Relaxed structures: amorphous Al41La30Y21Hf8 oxide

A learned potential made each cell by melting and quenching, and DFT then relaxed it at 0 K.

A cell of the glass, with its volume free (Al16Hf3La12O60Y8), relaxed in r2SCAN+rVV10:
99
Lattice="11.064 0 0 0 11.064 0 0 0 11.064" pbc="T T T"
O 2.908 0.522 0.12
Y 7.095 1.355 0.329
O 10.106 6.499 0.25
O 10.985 9.924 0.305
La 3.782 2.951 0.385
O 7.621 4.946 0.429
Al 2.451 6.545 0.568
La 10.769 3.837 0.978
Al 9.412 10.076 1.033
O 5.837 10.264 0.966
O 3.873 7.404 1.104
O 6.486 7.36 1.215
Y 1.02 0.623 1.32
O 8.728 2.416 1.365
O 1.832 2.78 1.582
Y 8.496 6.505 1.72
O 5.497 1.915 1.809
O 1.487 5.727 1.754
Al 6.658 8.986 1.855
O 8.462 8.894 1.974
O 4.658 4.519 2.322
O 9.798 0.062 2.445
O 2.26 10.189 2.38
La 4.41 0.036 2.828
Al 9.287 1.713 2.851
O 10.133 5.452 3.022
Al 0.583 6.387 3.113
La 4.885 6.718 3.06
O 0.365 8.102 3.161
O 10.811 2.469 3.295
O 5.578 9.069 3.276
Y 6.118 3.141 3.597
Al 1.686 9.164 3.646
La 2.491 3.749 3.657
O 7.291 6.98 3.772
O 8.18 2.222 4.112
O 2.875 1.426 4.235
O 1.742 5.995 4.417
La 9.447 9.116 4.354
O 5.647 1.188 4.543
O 3.05 8.443 4.54
O 0.979 10.038 4.986
O 4.423 3.48 5.128
La 9.699 4.131 5.094
O 7.433 9.821 5.191
O 7.28 4.711 5.342
La 0.514 1.232 5.42
Al 7.685 6.44 5.366
O 4.478 6.468 5.406
O 1.072 3.471 5.481
Al 2.78 6.926 5.473
Y 5.659 8.798 5.498
O 9.333 7.001 5.673
O 9.697 10.931 5.799
Hf 4.121 1.52 5.871
La 7.561 0.924 6.107
O 4.486 10.479 6.21
O 6.763 7.145 6.715
Y 2.435 9.757 6.655
O 9.51 2.437 6.837
O 10.884 5.331 6.799
O 2.393 0.96 6.875
La 5.272 4.865 6.939
O 2.344 7.581 7.046
Al 1.148 4.21 7.054
O 5.662 2.215 7.224
Al 10.339 6.982 7.214
O 2.735 4.895 7.375
O 10.713 8.773 7.415
Al 9.834 10.301 7.427
O 8.205 10.393 8.004
O 0.814 3.035 8.285
O 10.841 0.335 8.356
Al 7.289 7.088 8.4
O 9.045 6.949 8.517
Hf 2.612 6.369 8.724
O 4.552 6.654 8.708
Hf 10.052 2.276 8.812
Al 5.447 1.925 8.938
O 6.972 5.347 8.874
O 0.429 6.635 8.853
O 2.307 9.992 8.884
Y 1.9 1.173 9.081
O 3.756 2.246 9.186
O 6.682 8.421 9.404
Al 7.281 10.095 9.444
O 5.965 0.299 9.495
O 8.156 2.288 9.525
Y 0.498 8.886 9.585
O 9.632 4.292 9.68
Al 10.036 6.01 9.666
Al 7.741 4.025 9.937
O 5.986 3.163 10.183
O 2.174 7.769 10.364
O 2.997 5.246 10.522
O 0.143 1.886 10.611
La 3.979 9.57 10.589
La 5.508 5.938 10.777
O 8.283 10.565 10.847

A cell of the glass, with its volume free (Al16Hf3La12O60Y8), relaxed in r2SCAN+rVV10:
99
Lattice="11.1431 0 0 0 11.1431 0 0 0 11.1431" pbc="T T T"
O 0.399 4.002 0.239
La 4.656 3.473 0.431
O 5.786 10.624 0.405
Y 0.64 8.53 0.743
La 6.912 6.246 0.925
O 4.424 6.515 0.975
Hf 2.034 0.506 1.132
O 10.983 6.528 1.182
La 4.405 8.918 1.264
O 7.015 8.604 1.586
Y 10.06 0.617 1.713
O 9.239 2.628 1.676
Al 1.162 3.592 1.81
O 6.731 4.012 1.869
O 2.904 3.947 2.05
O 0.61 10.285 2.117
O 0.953 1.902 2.167
O 2.257 8.065 2.397
Al 8.282 3.61 2.716
Y 2.969 6.034 2.714
O 8.961 9.924 2.747
O 3.294 10.996 2.676
Al 10.507 5.951 2.762
O 0.604 4.723 3.115
O 8.959 5.205 3.106
Al 7.175 9.453 3.246
O 5.389 9.513 3.41
O 10.552 7.39 3.731
O 4.795 6.057 3.775
Al 4.61 11.005 3.885
Al 9.446 8.714 3.962
O 7.74 2.688 4.091
La 5.517 3.898 4.135
La 1.726 9.651 4.054
O 5.279 1.428 4.301
O 7.765 8.106 4.342
O 7.314 10.819 4.553
Al 6.985 1.34 4.876
Y 0.83 3.717 5.208
O 1.07 1.594 5.281
O 2.295 5.536 5.355
O 3.766 10.601 5.383
O 9.906 9.245 5.533
O 6.854 5.143 5.581
La 5.625 7.082 5.65
La 8.935 6.062 5.708
O 3.022 8.153 5.947
O 4.21 3.601 6.026
O 10.022 3.899 6.032
O 0.998 10.16 6.209
Al 1.853 6.922 6.328
Al 0.319 0.602 6.511
La 3.211 1.517 6.566
O 7.192 1.748 6.604
O 0.17 7.234 6.656
La 7.983 9.976 6.675
O 9.735 0.676 6.775
Al 3.807 9.515 6.765
Al 3.158 4.82 6.882
Al 11.053 8.974 6.964
O 5.477 8.968 7.145
Hf 9 2.6 7.183
O 1.874 3.602 7.204
O 7.866 7.456 7.282
O 4.625 5.729 7.53
O 2.257 6.209 7.918
O 1.001 0.947 8.091
La 5.856 3.762 8.06
O 8.096 3.999 8.237
O 9.769 9.326 8.152
O 3.421 10.386 8.243
O 4.147 2.067 8.442
O 1.163 8.811 8.509
Al 1.124 7.07 8.927
Al 5.952 8.756 8.87
O 9.81 2.168 9
O 6.853 10.278 9.101
Y 8.977 7.433 9.218
Y 10.333 0.031 9.379
La 1.555 2.752 9.482
O 10.867 6.225 9.455
Al 2.683 9.218 9.473
O 4.394 8.509 9.675
Y 4.946 0.524 9.762
Y 3.988 6.229 9.792
O 3.139 4.307 10.07
O 7.005 7.943 10.092
O 6.213 2.239 10.165
O 5.871 5.075 10.238
O 2.072 7.48 10.373
La 8.32 2.987 10.613
O 9.628 8.943 10.832
O 8.846 5.421 10.922
O 0.399 0.673 11.026
Al 10.601 5.436 11.012
O 8.722 0.369 11.082
O 3.273 1.544 11.101
Hf 7.613 9.806 11.126
O 2.479 9.958 11.089

A cell of the glass, with its volume free (Al16Hf3La11O60Y9), relaxed in r2SCAN+rVV10:
99
Lattice="11.1042 0 0 0 11.1042 0 0 0 11.1042" pbc="T T T"
O 10.689 0.639 0.081
O 8.383 6.083 0.174
Al 10.046 10.111 0.239
O 2.68 0.595 0.27
O 8.509 3.116 0.26
O 2.889 4.69 0.252
O 3.129 8.969 0.429
O 5.476 0.072 0.558
Al 9.269 4.662 0.647
Al 6.776 6.474 0.642
Al 1.117 1.294 0.742
Al 4.423 1.524 0.668
La 3.65 6.759 0.772
O 6.406 8.199 0.795
O 5.82 2.697 1.005
O 0.226 9.185 1.048
O 8.575 10.158 1.138
Y 1.2 4.308 1.637
La 7.758 1.343 1.798
O 5.907 5.645 1.924
Al 7.578 8.968 1.914
O 1.575 6.503 2.125
O 10.095 4.893 2.175
La 4.118 10.077 2.291
O 3.973 1.635 2.408
O 0.964 1.726 2.412
Y 10.637 7.31 2.581
O 8.304 7.56 2.669
Y 4.917 3.781 2.798
O 4.131 7.727 2.972
O 6.573 9.919 3.018
O 2.632 4.092 3.295
O 6.985 2.971 3.352
Y 0.075 10.925 3.471
O 9.263 0.959 3.561
O 2.348 10.609 3.737
La 6.198 7.056 4.031
O 10.63 8.887 4.045
Y 2.501 1.937 4.082
Y 2.649 6.49 4.16
La 9.095 4.468 4.276
O 4.756 5.368 4.549
O 11.025 6.126 4.579
Al 6.456 10.216 4.734
Al 6.49 2.296 4.873
O 4.76 2.523 5.024
O 4.753 10.222 5.073
O 0.603 0.955 5.265
Al 3.006 9.987 5.267
O 6.879 0.673 5.4
O 8.128 6.168 5.526
O 7.239 8.867 5.508
O 2.709 8.305 5.571
O 7.675 3.189 5.797
O 10.388 3.472 5.831
Y 10.051 7.737 5.823
La 9.399 1.228 5.962
O 2.159 2.977 6.176
O 2.462 5.651 6.231
O 2.837 0.206 6.44
Y 4.236 4.255 6.397
Hf 0.741 4.605 6.55
Al 1.552 1.398 6.884
O 9.221 10.084 6.975
Y 5.004 0.592 7.114
O 5.757 6.053 7.245
Al 7.515 6.128 7.185
O 0.419 8.821 7.172
Al 7.7 9.227 7.171
O 10.951 6.261 7.35
Al 7.488 3.21 7.503
O 5.772 2.768 7.715
La 2.239 7.519 7.749
O 11.094 0.976 7.785
O 8.201 7.639 7.829
O 6.481 10.183 7.921
O 7.974 4.755 8.21
O 8.467 2.013 8.26
Hf 10.784 10.172 8.3
O 0.951 4.029 8.439
O 2.269 1.72 8.591
O 3.822 4.856 8.639
Al 4.974 6.192 8.811
O 4.148 10.857 8.92
O 4.196 7.696 9.137
La 10.294 2.675 9.524
La 10.076 6.729 9.454
O 1.433 10.15 9.532
Al 2.686 0.335 9.59
Hf 2.585 3.56 9.662
O 9.781 9.317 9.805
O 1.172 7.443 10.008
La 5.578 9.512 9.959
La 6.261 3.531 10.132
O 4.168 2.421 10.239
O 5.824 5.9 10.325
O 10.586 4.813 10.631
Al 1.503 8.929 10.874
O 1.158 2.804 10.994

A cell of the glass, with its volume free (Al16Hf3La12O60Y8), relaxed in r2SCAN+rVV10:
99
Lattice="10.9944 0 0 0 10.9944 0 0 0 10.9944" pbc="T T T"
O 5.047 8.023 0.142
O 7.664 8.199 0.476
Y 4.327 5.827 0.559
O 10.919 0.508 0.688
O 8.396 1.078 0.765
Al 8.462 6.685 0.824
O 1.033 9 0.956
O 6.07 10.408 1.246
O 4.639 1.961 1.303
Al 6.184 8.59 1.317
Al 1.247 2.846 1.364
O 3.191 10.49 1.455
O 2.298 4.244 1.592
La 1.136 6.475 1.585
O 9.815 7.421 1.621
Al 4.651 0.339 1.941
O 10.525 3.006 1.936
O 7.946 5.374 1.877
Al 9.537 1.415 2.065
Hf 1.183 10.573 2.216
O 3.287 7.031 2.314
O 5.217 4.802 2.382
O 1.867 1.655 2.509
O 6.224 7.539 2.727
Al 6.543 5.791 2.917
Y 3.787 3.239 2.998
O 10.462 0.377 3.153
O 8.383 2.245 3.227
Al 9.927 7.546 3.391
O 0.209 8.75 3.447
Y 9.217 4.258 3.477
O 4.716 0.727 3.683
O 10.686 5.939 3.766
Al 3.659 7.418 3.938
O 1.974 10.586 4.216
O 7.231 5.127 4.441
O 8.562 7.561 4.439
O 4.238 9.058 4.364
La 0.504 1.738 4.672
O 2.239 3.473 4.687
Al 3.669 10.677 4.657
La 6.909 1.61 4.86
O 4.802 6.481 4.986
O 2.201 7.273 4.971
O 5.133 3.427 5.077
La 6.508 8.612 5.059
O 7.613 10.537 5.153
Hf 0.91 9.054 5.304
O 10.147 3.63 5.396
Al 5.753 5.053 5.486
La 0.994 5.286 5.719
O 10.987 10.74 6.137
O 3.669 0.408 6.287
O 10.691 7.794 6.338
Y 8.731 6.523 6.389
Y 3.452 2.848 6.461
O 8.089 1.804 6.982
O 6.521 5.552 7.01
Y 3.583 7.211 7.024
O 2.022 9.003 7.021
O 7.737 8.234 7.114
O 3.651 4.857 7.157
O 1.277 2.676 7.315
La 8.654 10.443 7.32
O 4.979 8.897 7.355
O 6.217 0.328 7.513
Al 4.656 10.59 7.609
Y 9.724 3.011 7.73
O 10.006 5.2 7.787
O 1.551 6.533 7.851
La 1.465 0.223 7.951
Al 0.592 8.023 7.984
O 4.927 2.615 8.104
Al 6.605 1.899 8.252
Hf 5.383 4.678 8.603
O 7.26 3.533 8.684
O 4.639 6.61 8.834
O 10.362 0.766 8.863
O 10.024 7.708 8.894
O 3.665 10.964 9.069
La 6.609 7.753 9.188
O 0.906 9.321 9.236
La 1.815 4.727 9.349
Al 9.96 6.014 9.377
O 7.833 10.11 9.684
O 9.816 3.096 9.945
O 6.315 1.478 10.048
O 3.882 4.056 10.04
Y 4.046 1.913 10.23
O 8.475 5.973 10.232
Al 10.766 1.677 10.331
O 6.13 5.225 10.415
O 1.459 2.345 10.601
O 0.112 5.575 10.6
La 2.947 8.928 10.587
O 2.509 6.65 10.686
La 10.021 9.361 10.713
Al 7.158 0.195 10.911
La 7.736 3.581 10.939

A cell of the glass, with its volume free (Al16Hf3La12O60Y8), relaxed in r2SCAN+rVV10:
99
Lattice="11.1213 0 0 0 11.1213 0 0 0 11.1213" pbc="T T T"
O 6.491 10.819 0.055
O 8.487 7 0.293
O 9.458 9.902 0.324
Al 5.493 3.302 0.607
La 1.139 7.081 0.746
O 3.594 10.29 0.673
Al 7.472 0.917 0.825
O 5.884 4.992 0.793
O 5.673 7.961 0.797
O 11.078 5.179 1.054
O 3.911 2.918 1.296
O 0.81 0.877 1.491
O 6.514 2.205 1.517
Al 4.542 9.043 1.59
O 0.996 9.427 1.671
O 2.894 5.668 1.839
O 10.395 3.082 2.22
Y 10.275 10.46 2.24
La 7.211 6.326 2.263
O 8.11 0.258 2.363
Al 3.157 4.04 2.407
O 3.331 8.114 2.475
La 3.523 0.794 2.571
Al 0.483 2.026 2.778
O 5.358 10.044 2.839
O 0.264 7.015 2.995
O 2.013 2.797 3.073
Hf 10.775 4.989 3.141
Al 7.114 10.188 3.161
Al 3.71 6.474 3.297
O 7.776 8.594 3.332
O 9.069 5.835 3.787
O 5.399 6.887 3.811
Y 1.553 8.562 3.8
O 3.921 4.611 3.904
La 6.664 2.042 4.031
O 10.934 1.13 4.119
O 6.861 4.261 4.222
O 10.704 9.657 4.266
O 4.382 1.758 4.351
O 1.128 4.878 4.549
O 2.15 10.847 4.477
O 9.897 3.631 4.631
O 2.864 6.982 4.823
O 6.934 10.834 4.796
La 9.365 7.794 5.015
Y 5.721 8.735 5.079
Y 2.692 3.094 5.293
Al 0.343 10.903 5.252
Al 10.1 2.081 5.483
Hf 8.352 4.485 5.628
Y 5.328 5.304 5.634
Al 1.506 6.202 5.646
O 0.439 7.581 5.845
O 7.601 6.373 5.895
O 8.331 2.167 5.952
Al 2.917 10.904 6.115
O 10.243 0.445 6.429
O 0.484 2.65 6.381
O 7.377 8.919 6.532
O 4.119 9.685 6.462
O 3.825 4.134 6.779
O 5.329 7.267 6.839
O 1.316 10.355 6.761
Y 7.999 11.008 6.835
O 2.926 1.367 6.899
O 6.73 4.142 6.931
O 1.348 5.28 7.185
O 9.583 4.507 7.397
Al 7.338 7.332 7.369
Al 0.135 4.023 7.456
Al 4.118 8.301 7.632
O 9.18 7.518 7.819
O 2.557 7.585 7.912
Y 0.941 1.094 8.045
O 6.532 0.776 8.128
La 0.098 8.63 8.108
La 7.449 2.897 8.607
Al 1.874 6.158 8.642
O 9.017 10.261 8.747
La 3.404 3.197 8.796
O 0.8 3.216 8.91
O 7.027 6.691 9.003
O 4.896 8.773 9.148
O 0.337 6.518 9.441
Y 9.218 6.022 9.535
La 4.883 11.061 9.522
O 2.647 0.799 9.7
O 3.028 5.363 9.673
O 0.073 0.509 9.968
O 5.414 2.936 9.985
O 8.853 4.021 10.094
O 1.291 9.035 10.098
Al 9.563 11.085 10.163
La 5.074 6.401 10.267
La 7.577 8.804 10.448
O 8.721 1.381 10.792
La 10.626 3.094 11.044
Hf 1.631 10.639 11.097

A cell of the glass, with its volume free (Al16Hf4La12O62Y8), relaxed in r2SCAN+rVV10:
102
Lattice="11.2389 0 0 0 11.2389 0 0 0 11.2389" pbc="T T T"
O 2.904 1.748 0.038
Y 3.615 6.031 0.219
O 5.525 1.464 0.294
O 5.805 5.756 0.349
La 8.733 9.123 0.444
O 4.065 3.856 0.515
Y 1.005 0.837 0.627
La 4.179 10.485 0.685
Al 6.296 7.316 0.767
La 9.691 3.31 0.893
O 6.932 10.63 0.96
O 4.744 8.076 1.155
O 10.562 10.551 1.167
O 11.135 5.116 1.268
Y 0.902 8.714 1.256
Al 6.506 1.027 1.742
Hf 3.958 2.359 1.846
O 7.907 4.415 1.753
O 7.641 7.432 1.893
O 8.224 1.268 2.284
O 10.909 1.629 2.404
O 5.91 2.621 2.441
Al 9.726 0.273 2.462
O 2.436 0.976 2.527
O 3.053 6.334 2.495
O 2.693 9.233 2.583
Al 7.883 5.891 2.734
Al 3.857 7.883 2.699
O 5.065 0.24 2.769
O 11.123 7.594 2.813
Al 11.016 5.828 2.865
O 3.01 3.466 3.188
O 9.192 10.149 3.438
Al 2.659 5.104 3.724
O 9.406 5.722 3.651
O 0.873 4.808 3.843
La 7.65 3.127 3.935
O 6.652 5.594 3.924
O 4.947 8.383 3.932
Y 1.137 2.378 3.974
La 6.862 10.301 4.011
Y 3.234 10.777 4.075
La 9.914 8.231 4.77
O 3.761 5.539 5.02
Al 5.468 5.157 5.092
O 10.077 2.469 5.179
O 7.602 1.033 5.274
O 1.777 0.716 5.376
O 5.872 3.495 5.366
O 7.591 8.879 5.598
O 4.687 10.252 5.688
O 0.081 6.533 5.777
O 0.763 9.087 5.784
O 1.754 3.445 6.024
Y 4.907 8.028 6.036
Al 9.149 1.276 6.146
Y 10.897 4.441 6.072
O 9.733 10.848 6.505
Al 1.173 7.562 6.61
O 5.666 5.968 6.695
O 4.021 1.574 6.799
Al 2.284 1.984 6.875
O 2.906 7.452 6.903
Hf 0.656 10.784 6.902
O 8.907 4.74 7.059
Al 4.388 11.133 7.174
La 6.131 2.529 7.317
Hf 7.948 9.829 7.395
O 0.558 1.438 7.534
O 2.721 10.585 7.609
O 8.539 1.853 7.736
O 9.227 8.22 7.668
O 6.149 0.019 7.754
La 3.5 5.222 7.785
O 6.32 8.506 7.846
La 7.607 6.349 8.043
O 11.063 3.973 8.328
O 0.618 7.389 8.318
O 2.391 2.636 8.641
O 0.263 9.956 8.647
Hf 9.011 3.565 8.814
Al 10.521 8.528 8.838
Al 0.663 2.538 8.889
O 7.117 4.283 8.888
O 4.826 3.346 9.235
La 2.438 8.888 9.268
O 4.319 7.083 9.369
Al 5.545 8.367 9.426
O 8.443 10.114 9.357
O 4.713 9.86 9.784
La 6.998 0.516 9.938
O 2.494 4.818 9.922
Al 3.313 3.122 10.154
O 9.361 4.923 10.257
La 0.253 5.786 10.251
O 0.003 2.248 10.47
O 8.158 2.449 10.498
O 6.884 7.996 10.496
O 10.422 8.057 10.536
Y 6.309 3.794 11.048
O 1.886 7.389 11.139
O 1.978 10.222 11.22
